Relaxed structures from a DFT study of SiI3OC(CH3)(CHC(CH3)(O)) adsorbed on Ni/Si-terminated NiSi(111)

They can include metastable forms and reference structures, such as a clean host or a free molecule. Learned potentials proposed many of the starting structures, and made any amorphous part.

A slab (C5H7I3Ni56O2Si65), relaxed in rev-vdW-DF2 with the first 68 atoms held:
138
Lattice="12.7812 0 0 -2.3901 12.0786 0 0 0 27.5" pbc="T T F"
Si 12.391 1.375 6
Si 5.402 4.395 6
Si 11.195 7.415 6
Si 4.207 10.434 6
Ni 7.761 0.351 6.214
Ni 0.773 3.371 6.214
Ni 6.566 6.391 6.214
Ni -0.422 9.41 6.214
Si 2.795 2.331 6.349
Si 8.588 5.351 6.349
Si 1.6 8.37 6.349
Si 7.393 11.39 6.349
Si 8.068 2.721 6.425
Si 1.08 5.741 6.425
Si 6.873 8.76 6.425
Si -0.115 11.78 6.425
Ni 10.09 1.681 6.56
Ni 3.102 4.701 6.56
Ni 8.895 7.721 6.56
Ni 1.907 10.74 6.56
Si 5.46 0.657 6.774
Si 11.253 3.677 6.774
Si 4.265 6.697 6.774
Si 10.058 9.716 6.774
Ni 4.741 2.824 7.511
Ni 10.534 5.844 7.511
Ni 3.546 8.863 7.511
Ni 9.339 11.883 7.511
Ni 1.213 1.257 7.78
Ni 7.007 4.277 7.78
Ni 0.018 7.296 7.78
Ni 5.811 10.316 7.78
Si 7.483 0.404 8.517
Si 0.494 3.424 8.517
Si 6.288 6.443 8.517
Si -0.701 9.463 8.517
Ni 8.646 2.4 8.731
Ni 1.658 5.42 8.731
Ni 7.451 8.439 8.731
Ni 0.463 11.459 8.731
Si 10.668 1.36 8.866
Si 3.16 1.75 8.942
Si 3.68 4.379 8.866
Si 8.953 4.77 8.942
Si 9.473 7.399 8.866
Si 1.965 7.789 8.942
Si 2.485 10.419 8.866
Si 7.758 10.809 8.942
Ni 5.182 0.71 9.077
Ni 10.975 3.73 9.077
Ni 3.987 6.749 9.077
Ni 9.78 9.769 9.077
Si 6.345 2.706 9.291
Si -0.643 5.725 9.291
Si 5.15 8.745 9.291
Si -1.838 11.765 9.291
Ni -0.167 1.853 10.028
Ni 5.627 4.873 10.028
Ni -1.362 7.892 10.028
Ni 4.432 10.912 10.028
Ni 9.087 0.286 10.296
Ni 2.099 3.305 10.296
Ni 7.892 6.325 10.296
Ni 0.903 9.345 10.296
Si 8.368 2.453 11.033
Si 1.38 5.472 11.033
Si 7.173 8.492 11.033
Si 0.185 11.512 11.033
Ni 2.539 7.463 11.226
Ni 8.322 10.478 11.223
Ni 3.728 1.445 11.27
Ni 9.525 4.469 11.255
Si 5.734 0.353 11.412
Si 11.531 3.381 11.419
Si 4.039 3.815 11.438
Si 4.551 6.407 11.427
Si 10.342 9.425 11.415
Si 11.012 0.772 11.488
Si 9.835 6.829 11.462
Ni 4.861 8.763 11.549
Si 2.844 9.811 11.495
Ni 6.052 2.731 11.574
Ni -0.933 5.763 11.578
Ni -2.135 11.797 11.573
Si 7.245 4.726 11.736
Si 1.437 1.706 11.767
Si 0.259 7.754 11.79
Si 6.03 10.785 11.783
Ni 7.68 0.885 12.527
Ni 0.686 3.905 12.543
Ni -0.495 9.936 12.542
Ni 6.423 6.939 12.71
Ni 8.734 8.373 12.84
Ni 1.759 11.355 12.85
Ni 9.94 2.338 12.857
Ni 2.968 5.343 12.863
Si 2.28 7.388 13.642
Si 7.992 10.442 13.603
Ni 11.5 0.449 13.713
Si 3.381 1.288 13.673
Ni 4.499 3.407 13.651
Si 9.179 4.376 13.66
Ni 10.295 6.476 13.684
Ni 3.373 9.504 13.746
Si 6.418 2.293 13.944
Ni 6.834 4.544 13.877
Si -0.55 5.35 13.941
Si 5.43 8.578 13.907
Si -1.758 11.366 13.941
Ni 1.03 1.568 13.955
Si 11.889 2.822 14.027
Ni -0.129 7.627 13.978
Si 10.693 8.84 14.002
Ni 5.663 10.791 13.981
Si 3.691 11.902 14.024
Si 2.312 3.483 14.102
Si 4.861 5.74 14.109
Si 8.09 6.561 14.228
Si 1.13 9.541 14.207
Si 9.292 0.582 14.257
O 7.796 6.885 15.878
C 4.82 6.272 16.057
H 8.246 9.447 16.233
C 5.549 7.559 16.336
O 3.429 6.535 16.431
C 6.897 7.785 16.353
H 6.422 4.889 16.515
H 4.806 4.181 16.68
H 4.925 8.347 16.764
I 1.524 3.807 16.89
C 5.396 5.095 16.85
C 7.51 9.015 16.932
H 6.754 9.773 17.175
I 0.521 7.66 17.549
Si 2.393 6.081 17.595
H 8.059 8.745 17.85
H 5.431 5.325 17.926
I 3.29 5.983 19.896

A slab (C5H7I3Ni56O2Si65), relaxed in rev-vdW-DF2 with the first 68 atoms held:
138
Lattice="12.7812 0 0 -2.3901 12.0786 0 0 0 27.5" pbc="T T F"
Si 12.391 1.375 6
Si 5.402 4.395 6
Si 11.195 7.415 6
Si 4.207 10.434 6
Ni 7.761 0.351 6.214
Ni 0.773 3.371 6.214
Ni 6.566 6.391 6.214
Ni -0.422 9.41 6.214
Si 2.795 2.331 6.349
Si 8.588 5.351 6.349
Si 1.6 8.37 6.349
Si 7.393 11.39 6.349
Si 8.068 2.721 6.425
Si 1.08 5.741 6.425
Si 6.873 8.76 6.425
Si -0.115 11.78 6.425
Ni 10.09 1.681 6.56
Ni 3.102 4.701 6.56
Ni 8.895 7.721 6.56
Ni 1.907 10.74 6.56
Si 5.46 0.657 6.774
Si 11.253 3.677 6.774
Si 4.265 6.697 6.774
Si 10.058 9.716 6.774
Ni 4.741 2.824 7.511
Ni 10.534 5.844 7.511
Ni 3.546 8.863 7.511
Ni 9.339 11.883 7.511
Ni 1.213 1.257 7.78
Ni 7.007 4.277 7.78
Ni 0.018 7.296 7.78
Ni 5.811 10.316 7.78
Si 7.483 0.404 8.517
Si 0.494 3.424 8.517
Si 6.288 6.443 8.517
Si -0.701 9.463 8.517
Ni 8.646 2.4 8.731
Ni 1.658 5.42 8.731
Ni 7.451 8.439 8.731
Ni 0.463 11.459 8.731
Si 10.668 1.36 8.866
Si 3.16 1.75 8.942
Si 3.68 4.379 8.866
Si 8.953 4.77 8.942
Si 9.473 7.399 8.866
Si 1.965 7.789 8.942
Si 2.485 10.419 8.866
Si 7.758 10.809 8.942
Ni 5.182 0.71 9.077
Ni 10.975 3.73 9.077
Ni 3.987 6.749 9.077
Ni 9.78 9.769 9.077
Si 6.345 2.706 9.291
Si -0.643 5.725 9.291
Si 5.15 8.745 9.291
Si -1.838 11.765 9.291
Ni -0.167 1.853 10.028
Ni 5.627 4.873 10.028
Ni -1.362 7.892 10.028
Ni 4.432 10.912 10.028
Ni 9.087 0.286 10.296
Ni 2.099 3.305 10.296
Ni 7.892 6.325 10.296
Ni 0.903 9.345 10.296
Si 8.368 2.453 11.033
Si 1.38 5.472 11.033
Si 7.173 8.492 11.033
Si 0.185 11.512 11.033
Ni 9.51 4.465 11.24
Ni 2.538 7.461 11.223
Ni 8.319 10.482 11.23
Ni 3.728 1.44 11.254
Si 5.729 0.343 11.418
Si 11.536 3.394 11.413
Si 4.032 3.817 11.416
Si 4.561 6.417 11.409
Si 10.35 9.438 11.408
Si 11.012 0.779 11.49
Ni 6.044 2.717 11.539
Si 9.831 6.837 11.458
Ni 4.852 8.771 11.535
Si 2.833 9.816 11.502
Ni -0.933 5.77 11.575
Ni -2.136 11.803 11.572
Si 1.434 1.72 11.782
Si 7.218 4.727 11.843
Si 0.256 7.764 11.795
Si 6.032 10.782 11.8
Ni 7.684 0.887 12.517
Ni -0.488 9.949 12.54
Ni 0.691 3.921 12.554
Ni 6.437 6.935 12.721
Ni 9.942 2.361 12.849
Ni 2.965 5.348 12.845
Ni 8.753 8.418 12.847
Ni 1.749 11.367 12.863
Ni 4.517 3.42 13.588
Si 9.229 4.436 13.604
Si 2.26 7.403 13.64
Si 8.006 10.468 13.634
Ni 11.51 0.482 13.717
Si 3.385 1.314 13.651
Ni 10.333 6.527 13.677
Ni 3.35 9.529 13.742
Si 5.402 8.619 13.817
Si 6.446 2.319 13.891
Si -1.736 11.406 13.939
Ni 1.043 1.609 13.972
Si 11.889 2.852 14.032
Si -0.527 5.383 13.951
Ni -0.128 7.654 13.984
Si 10.718 8.89 14.023
Ni 5.67 10.819 14.013
Si 3.683 11.925 14.03
Si 2.327 3.512 14.148
Ni 6.895 4.601 14.111
Si 4.851 5.784 14.056
Si 8.146 6.682 14.23
Si 9.302 0.611 14.25
Si 1.111 9.555 14.259
O 7.87 6.718 15.914
C 4.926 5.885 16.026
C 6.159 5.015 16.194
C 7.485 5.42 16.235
H 9.509 4.684 16.402
H 5.806 7.837 16.389
O 3.752 5.168 16.469
H 5.968 4.011 16.583
H 4.029 7.764 16.587
C 4.971 7.22 16.747
C 8.546 4.625 16.934
H 8.255 3.573 17.052
I 0.78 4.363 17.363
I 3.987 1.913 17.548
Si 3.218 4.258 17.706
H 5.116 7.061 17.828
H 8.7 5.067 17.934
I 3.853 5.11 19.925

A slab (C5H7I3Ni56O2Si65), relaxed in rev-vdW-DF2 with the first 68 atoms held:
138
Lattice="12.7812 0 0 -2.3901 12.0786 0 0 0 27.5" pbc="T T F"
Si 12.391 1.375 6
Si 5.402 4.395 6
Si 11.195 7.415 6
Si 4.207 10.434 6
Ni 7.761 0.351 6.214
Ni 0.773 3.371 6.214
Ni 6.566 6.391 6.214
Ni -0.422 9.41 6.214
Si 2.795 2.331 6.349
Si 8.588 5.351 6.349
Si 1.6 8.37 6.349
Si 7.393 11.39 6.349
Si 8.068 2.721 6.425
Si 1.08 5.741 6.425
Si 6.873 8.76 6.425
Si -0.115 11.78 6.425
Ni 10.09 1.681 6.56
Ni 3.102 4.701 6.56
Ni 8.895 7.721 6.56
Ni 1.907 10.74 6.56
Si 5.46 0.657 6.774
Si 11.253 3.677 6.774
Si 4.265 6.697 6.774
Si 10.058 9.716 6.774
Ni 4.741 2.824 7.511
Ni 10.534 5.844 7.511
Ni 3.546 8.863 7.511
Ni 9.339 11.883 7.511
Ni 1.213 1.257 7.78
Ni 7.007 4.277 7.78
Ni 0.018 7.296 7.78
Ni 5.811 10.316 7.78
Si 7.483 0.404 8.517
Si 0.494 3.424 8.517
Si 6.288 6.443 8.517
Si -0.701 9.463 8.517
Ni 8.646 2.4 8.731
Ni 1.658 5.42 8.731
Ni 7.451 8.439 8.731
Ni 0.463 11.459 8.731
Si 10.668 1.36 8.866
Si 3.16 1.75 8.942
Si 3.68 4.379 8.866
Si 8.953 4.77 8.942
Si 9.473 7.399 8.866
Si 1.965 7.789 8.942
Si 2.485 10.419 8.866
Si 7.758 10.809 8.942
Ni 5.182 0.71 9.077
Ni 10.975 3.73 9.077
Ni 3.987 6.749 9.077
Ni 9.78 9.769 9.077
Si 6.345 2.706 9.291
Si -0.643 5.725 9.291
Si 5.15 8.745 9.291
Si -1.838 11.765 9.291
Ni -0.167 1.853 10.028
Ni 5.627 4.873 10.028
Ni -1.362 7.892 10.028
Ni 4.432 10.912 10.028
Ni 9.087 0.286 10.296
Ni 2.099 3.305 10.296
Ni 7.892 6.325 10.296
Ni 0.903 9.345 10.296
Si 8.368 2.453 11.033
Si 1.38 5.472 11.033
Si 7.173 8.492 11.033
Si 0.185 11.512 11.033
Ni 3.739 1.424 11.226
Ni 9.519 4.451 11.246
Ni 2.532 7.469 11.248
Ni 8.329 10.498 11.226
Si 5.75 0.376 11.414
Si 11.539 3.389 11.417
Si 4.539 6.392 11.423
Si 10.344 9.432 11.407
Si 2.835 9.837 11.434
Si 11.027 0.784 11.461
Si 4.042 3.777 11.487
Si 9.828 6.824 11.467
Ni 6.069 2.729 11.577
Ni -0.938 5.761 11.571
Ni 4.859 8.777 11.563
Ni -2.124 11.805 11.568
Si 1.454 1.722 11.793
Si 7.23 4.748 11.773
Si 0.236 7.764 11.797
Si 6.045 10.772 11.793
Ni 0.699 3.91 12.548
Ni 6.477 6.936 12.54
Ni -0.505 9.946 12.548
Ni 7.641 0.912 12.649
Ni 9.938 2.353 12.849
Ni 2.948 5.327 12.848
Ni 8.749 8.391 12.823
Ni 1.74 11.346 12.841
Si 3.445 1.345 13.627
Si 2.172 7.35 13.644
Ni 3.287 9.442 13.637
Si 8.014 10.446 13.611
Ni 11.538 0.473 13.66
Ni 4.582 3.45 13.704
Si 9.177 4.385 13.656
Ni 10.299 6.494 13.699
Si -0.55 5.363 13.938
Si 5.227 8.355 13.928
Si -1.709 11.425 13.935
Ni 1.065 1.623 13.978
Si 11.894 2.83 14.012
Ni 6.85 4.733 13.962
Si 4.877 5.852 14.04
Ni -0.167 7.645 13.992
Si 10.681 8.883 14.019
Ni 5.649 10.621 14.016
Si 3.686 11.745 13.967
Si 6.657 2.493 14.08
Si 9.338 0.56 14.23
Si 2.347 3.504 14.212
Si 8.098 6.617 14.186
Si 1.1 9.547 14.242
O 6.703 1.814 15.624
C 6.417 0.403 15.73
C 5.292 11.627 15.908
C 9.006 0.256 16.137
H 4.449 0.745 16.547
O 7.632 11.337 16.483
H 5.116 10.778 16.586
C 5.365 0.186 16.798
H 8.572 2.282 16.777
I 7.329 7.892 16.868
H 2.721 11.197 16.884
C 9.142 1.411 17.116
H 10.206 1.683 17.19
Si 7.933 10.234 17.63
H 5.735 0.541 17.774
I 10.366 10.268 17.939
H 8.779 1.131 18.118
I 6.734 10.582 19.757
